Relaxed crystal structures

LuPO4 (I41/amd), relaxed in PBE0:
{"group": "I4_1/amd", "origin": 2, "cell": {"a": 6.824, "c": 5.953}, "sites": [["Lu", "4a", 0, 0.75, 0.125], ["P", "4b", 0, 0.25, 0.375], ["O", "16h", 0, 0.0745, 0.2131]]}

AlPO4 (Cmcm), relaxed in PBE0:
{"group": "Cmcm", "cell": {"a": 5.101, "b": 7.584, "c": 6.021}, "sites": [["Al", "4a", 0, 0, 0], ["P", "4c", 0, 0.3459, 0.25], ["O", "8f", 0, 0.2349, 0.0432], ["O", "8g", 0.2491, 0.4669, 0.25]]}

BPO4 (C2221), relaxed in PBE0:
{"group": "C222_1", "cell": {"a": 6.363, "b": 6.363, "c": 6.224}, "sites": [["P", "4a", 0.3082, 0, 0], ["B", "4b", 0, 0.1907, 0.25], ["O", "8c", 0.1783, 0.0551, 0.1978], ["O", "8c", 0.4504, 0.184, 0.9389]]}

BPO4 (Cc), relaxed in PBE0:
{"group": "Cc", "cell": {"a": 4.427, "b": 7.922, "c": 7.477, "beta": 90.04}, "sites": [["P", "4a", 0, 0.1633, 0], ["B", "4a", -0.0006, 0.8363, 0.8741], ["O", "4a", 0.1162, 0.1524, 0.1918], ["O", "4a", 0.8685, 0.9961, 0.9333], ["O", "4a", 0.2665, 0.2071, 0.8796], ["O", "4a", 0.75, 0.2955, -0.0068]]}
